Relaxed surfaces of Nd4AsS3 (I4/mmm)

Miller indices refer to the conventional cell with roughly a = 5.8 Å, c = 11.7 Å. A slab's termination, or an adsorbate's site, needn't be the most stable one. Unless it was free, the lattice is the bulk crystal's, which may come from another functional.

A (001) slab (3 As, 12 Nd and 9 S atoms), relaxed in r2SCAN+rVV10 with the first 8 atoms held:
24
Lattice="5.8086 0 0 0 5.8086 0 0 0 30.0422" pbc="T T F"
Nd 0 0 13.575
S 2.904 0 13.571
S 0 2.904 13.571
Nd 2.904 2.904 13.567
S 0 0 16.475
Nd 2.904 0 16.475
Nd 0 2.904 16.475
As 2.904 2.904 16.475
S 2.904 0 7.664
S 0 2.904 7.664
Nd 0 0 7.895
Nd 2.904 2.904 7.979
As 0 0 10.694
Nd 2.904 0 10.653
Nd 0 2.904 10.653
S 2.904 2.904 10.711
S 2.904 0 19.347
S 0 2.904 19.347
Nd 0 0 19.389
Nd 2.904 2.904 19.386
Nd 2.904 0 22.114
Nd 0 2.904 22.114
S 2.904 2.904 22.306
As 0 0 22.491

A (301) slab (12 As, 48 Nd and 36 S atoms), relaxed in r2SCAN+rVV10:
96
Lattice="5.8086 0 0 0 35.3247 0 0 0 26.979" pbc="T T F"
S 2.904 0.628 7.691
Nd 0 0.768 7.893
S 0 3.451 8.227
S 2.904 21.156 8.182
Nd 2.904 3.412 8.427
Nd 0 21.231 8.367
As 2.904 6.328 8.454
As 0 24.009 8.478
Nd 0 6.251 8.872
Nd 2.904 23.942 8.86
S 0 9.13 9.184
S 2.904 26.82 9.19
Nd 2.904 9.063 9.383
Nd 0 26.761 9.407
S 2.904 11.952 9.609
S 0 29.629 9.635
Nd 0 11.922 9.83
Nd 2.904 29.595 9.854
S 0 14.762 10.146
S 2.904 32.419 10.179
Nd 2.904 14.749 10.367
As 2.904 17.626 10.398
Nd 0 32.374 10.428
As 0 35.296 10.565
Nd 2.904 35.274 10.581
Nd 0 17.565 10.793
S 0 20.514 11.008
Nd 2.904 20.476 11.014
Nd 0 2.876 11.135
S 2.904 2.866 11.094
Nd 2.904 5.753 11.546
Nd 0 23.408 11.533
S 2.904 23.387 11.54
S 0 5.74 11.571
Nd 0 8.578 12.113
S 2.904 8.602 12.069
Nd 2.904 26.234 12.122
S 0 26.266 12.076
Nd 2.904 11.446 12.605
As 0 11.463 12.563
Nd 0 29.118 12.623
As 2.904 29.121 12.582
Nd 0 14.333 13.088
S 2.904 14.315 13.051
S 0 31.981 13.128
Nd 2.904 31.999 13.138
S 2.904 34.852 13.448
S 0 17.18 13.531
Nd 2.904 17.19 13.493
Nd 0 34.842 13.486
Nd 0 20.033 13.841
S 0 2.392 13.928
Nd 2.904 2.375 13.891
S 2.904 20.051 13.851
As 2.904 5.244 14.416
Nd 0 5.261 14.374
As 0 22.911 14.397
Nd 2.904 22.914 14.356
S 0 8.105 14.91
Nd 2.904 8.129 14.866
Nd 0 25.798 14.858
S 2.904 25.766 14.903
Nd 0 10.954 15.433
S 2.904 10.967 15.408
S 0 28.645 15.439
Nd 2.904 28.624 15.446
Nd 2.904 13.831 15.844
S 0 13.842 15.885
S 2.904 31.518 15.971
Nd 0 31.556 15.965
Nd 2.904 34.466 16.186
As 2.904 16.736 16.414
Nd 0 16.758 16.398
Nd 0 1.958 16.612
Nd 2.904 19.658 16.551
As 0 34.406 16.581
S 2.904 1.945 16.833
S 0 19.613 16.8
Nd 2.904 4.785 17.149
Nd 0 22.437 17.125
S 2.904 22.403 17.344
S 0 4.755 17.37
Nd 0 7.644 17.596
Nd 2.904 25.271 17.572
S 2.904 7.577 17.795
S 0 25.212 17.789
Nd 2.904 10.456 18.107
Nd 0 28.09 18.119
As 0 10.38 18.525
As 2.904 28.023 18.501
Nd 0 13.295 18.552
Nd 2.904 30.801 18.612
S 2.904 13.256 18.752
S 0 30.876 18.797
Nd 2.904 15.939 19.086
S 0 16.079 19.288

A (301) slab (6 As, 24 Nd and 18 S atoms), relaxed in r2SCAN+rVV10 with the first 20 atoms held:
48
Lattice="5.8086 0 0 -2.9043 17.6624 0 0 0 26.5022" pbc="T T F"
Nd 0 2.868 11.103
S 2.904 2.864 11.102
S 0 5.728 11.58
Nd 2.904 5.728 11.58
Nd 0 8.589 12.056
S 2.904 8.592 12.057
As 0 11.457 12.535
Nd 2.904 11.457 12.535
Nd 0 14.325 13.013
S 2.904 14.321 13.012
S 0 17.185 13.49
Nd 2.904 17.185 13.49
S 0 2.387 13.967
Nd 2.904 2.383 13.966
Nd 0 5.251 14.444
As 2.904 5.251 14.444
S 0 8.115 14.922
Nd 2.904 8.119 14.923
Nd 0 10.979 15.399
S 2.904 10.979 15.399
S 2.904 0.611 7.693
Nd 0 0.757 7.889
S 0 3.439 8.219
Nd 2.904 3.393 8.425
As 2.904 6.309 8.481
Nd 0 6.224 8.87
S 0 9.121 9.158
Nd 2.904 9.055 9.365
S 2.904 11.944 9.564
Nd 0 11.929 9.796
S 0 14.762 10.084
Nd 2.904 14.714 10.322
Nd 0 17.61 10.585
As 2.904 17.631 10.567
S 0 13.864 15.878
Nd 2.904 13.886 15.879
Nd 0 16.781 16.2
As 2.904 16.726 16.564
Nd 0 1.939 16.655
S 2.904 1.931 16.882
Nd 2.904 4.791 17.191
S 0 4.738 17.406
Nd 0 7.622 17.604
S 2.904 7.565 17.835
Nd 2.904 10.441 18.09
As 0 10.397 18.459
Nd 0 13.172 18.536
S 2.904 13.238 18.716

A (101) slab (3 As, 12 Nd and 9 S atoms), relaxed in r2SCAN+rVV10 with the first 8 atoms held:
24
Lattice="5.8086 0 0 -2.9043 6.4931 0 0 0 29.8083" pbc="T T F"
S 0 2.596 12.955
Nd 2.904 2.596 12.955
Nd 0 5.189 14.252
S 2.904 5.193 14.254
Nd 0 1.297 15.553
As 2.904 1.297 15.553
S 0 3.894 16.851
Nd 2.904 3.897 16.853
S 0 5.256 7.7
Nd 2.904 5.35 7.941
S 0 1.306 9.032
Nd 2.904 1.163 9.24
Nd 0 3.853 10.312
As 2.904 3.884 10.319
S 0 6.456 11.703
Nd 2.904 6.485 11.657
S 0 0.025 18.115
Nd 0 6.485 18.174
S 2.904 2.611 19.42
Nd 0 2.627 19.476
Nd 2.904 5.294 20.59
As 0 5.156 20.922
Nd 2.904 1.272 21.818
S 0 1.255 22.031

A (105) slab (10 As, 40 Nd and 30 S atoms), relaxed in r2SCAN+rVV10:
80
Lattice="5.8086 0 0 0 31.2792 0 0 0 26.3042" pbc="T T F"
S 2.904 2.621 7.714
Nd 0 2.595 7.924
S 0 8.997 8.231
S 2.904 24.604 8.265
Nd 2.904 8.927 8.437
Nd 0 24.528 8.471
As 0 31.197 8.646
As 2.904 15.682 8.709
Nd 2.904 0.03 9.006
Nd 0 15.518 9.078
S 2.904 6.401 9.344
S 0 21.986 9.382
Nd 0 6.48 9.559
Nd 2.904 22.116 9.66
S 2.904 28.606 9.921
S 0 12.95 9.95
Nd 2.904 13.096 10.116
Nd 0 28.694 10.111
S 0 3.734 10.4
Nd 2.904 3.763 10.386
S 2.904 19.433 10.511
Nd 0 19.444 10.628
Nd 0 10.265 10.911
As 2.904 10.265 10.864
As 0 25.885 10.895
Nd 2.904 25.929 10.928
Nd 0 1.099 11.533
S 2.904 1.075 11.533
Nd 2.904 16.78 11.505
S 0 16.727 11.555
S 0 7.555 12.088
Nd 2.904 7.579 12.07
Nd 0 23.225 12.118
S 2.904 23.231 12.13
Nd 0 14.06 12.674
S 2.904 14.061 12.692
S 0 29.679 12.678
Nd 2.904 29.68 12.663
Nd 0 4.803 13.036
As 2.904 4.848 13.101
As 0 20.497 13.203
Nd 2.904 20.543 13.268
S 0 11.285 13.612
Nd 2.904 11.286 13.63
Nd 0 26.945 13.641
S 2.904 26.946 13.626
S 0 2.115 14.175
Nd 2.904 2.12 14.186
Nd 0 17.767 14.234
S 2.904 17.79 14.216
S 2.904 8.619 14.749
Nd 0 8.565 14.799
Nd 2.904 24.247 14.771
S 0 24.271 14.771
As 0 15.081 15.44
Nd 2.904 15.081 15.394
Nd 0 30.696 15.377
As 2.904 30.74 15.41
Nd 2.904 5.902 15.676
S 0 5.913 15.793
Nd 0 21.583 15.918
S 2.904 21.612 15.904
Nd 0 12.25 16.188
Nd 2.904 27.931 16.193
S 2.904 12.396 16.354
S 0 28.019 16.383
Nd 0 3.23 16.644
Nd 2.904 18.866 16.745
S 2.904 3.359 16.923
S 0 18.945 16.96
Nd 2.904 9.828 17.226
Nd 0 25.316 17.298
As 0 9.663 17.595
As 2.904 25.428 17.658
Nd 2.904 0.818 17.833
Nd 0 16.419 17.868
S 0 0.741 18.04
S 2.904 16.349 18.073
Nd 2.904 22.751 18.381
S 0 22.725 18.59

A (105) slab (5 As, 20 Nd and 15 S atoms), relaxed in r2SCAN+rVV10 with the first 16 atoms held:
40
Lattice="5.8086 0 0 -2.9043 15.6396 0 0 0 25.7687" pbc="T T F"
Nd 0 10.246 10.995
As 2.904 10.246 10.995
Nd 0 1.08 11.538
S 2.904 1.078 11.534
S 0 7.55 12.074
Nd 2.904 7.55 12.074
Nd 0 14.02 12.609
S 2.904 14.021 12.613
Nd 0 4.853 13.152
As 2.904 4.853 13.152
S 0 11.325 13.691
Nd 2.904 11.326 13.695
S 0 2.156 14.231
Nd 2.904 2.156 14.231
Nd 0 8.626 14.766
S 2.904 8.628 14.77
S 2.904 2.636 7.757
Nd 0 2.602 7.977
S 0 9.02 8.294
Nd 2.904 8.958 8.517
As 2.904 15.555 8.66
Nd 2.904 0.024 9.011
S 2.904 6.401 9.358
Nd 0 6.474 9.573
S 0 12.929 9.9
Nd 2.904 13.019 10.083
Nd 2.904 3.767 10.435
S 0 3.745 10.471
Nd 2.904 15.094 15.33
As 0 15.1 15.384
Nd 2.904 5.924 15.723
S 0 5.968 15.857
Nd 0 12.302 16.246
S 2.904 12.44 16.412
Nd 0 3.262 16.705
S 2.904 3.379 16.964
Nd 2.904 9.857 17.245
As 0 9.686 17.597
Nd 2.904 0.814 17.818
S 0 0.731 18.021

A (101) slab (6 As, 24 Nd and 18 S atoms), relaxed in r2SCAN+rVV10:
48
Lattice="5.8086 0 0 0 12.9861 0 0 0 31.1054" pbc="T T F"
S 0 5.326 7.692
Nd 2.904 5.402 7.946
S 0 1.313 9.063
S 2.904 7.845 9.056
Nd 2.904 1.275 9.281
Nd 0 7.718 9.273
As 0 10.445 10.174
Nd 0 3.901 10.266
As 2.904 3.885 10.307
Nd 2.904 10.266 10.526
Nd 0 12.953 11.598
S 0 6.479 11.717
Nd 2.904 6.476 11.678
S 2.904 12.97 11.675
S 0 2.594 12.934
Nd 2.904 2.613 12.932
Nd 0 9.125 12.946
S 2.904 9.069 13.008
Nd 0 5.204 14.243
Nd 2.904 11.698 14.233
S 2.904 5.185 14.288
S 0 11.686 14.259
Nd 0 1.29 15.555
As 2.904 1.302 15.555
As 0 7.785 15.55
Nd 2.904 7.797 15.551
S 0 3.902 16.817
S 2.904 10.387 16.846
Nd 2.904 3.882 16.862
Nd 0 10.375 16.872
S 0 0.018 18.097
Nd 0 6.474 18.173
S 2.904 6.493 18.172
Nd 2.904 12.948 18.159
Nd 0 2.61 19.427
S 2.904 2.608 19.388
S 0 9.103 19.431
Nd 2.904 9.12 19.507
Nd 0 11.806 20.58
As 0 5.202 20.798
Nd 2.904 5.186 20.839
As 2.904 11.628 20.931
Nd 2.904 1.369 21.833
Nd 0 7.811 21.824
S 0 1.242 22.049
S 2.904 7.773 22.043
Nd 0 3.685 23.159
S 2.904 3.761 23.413
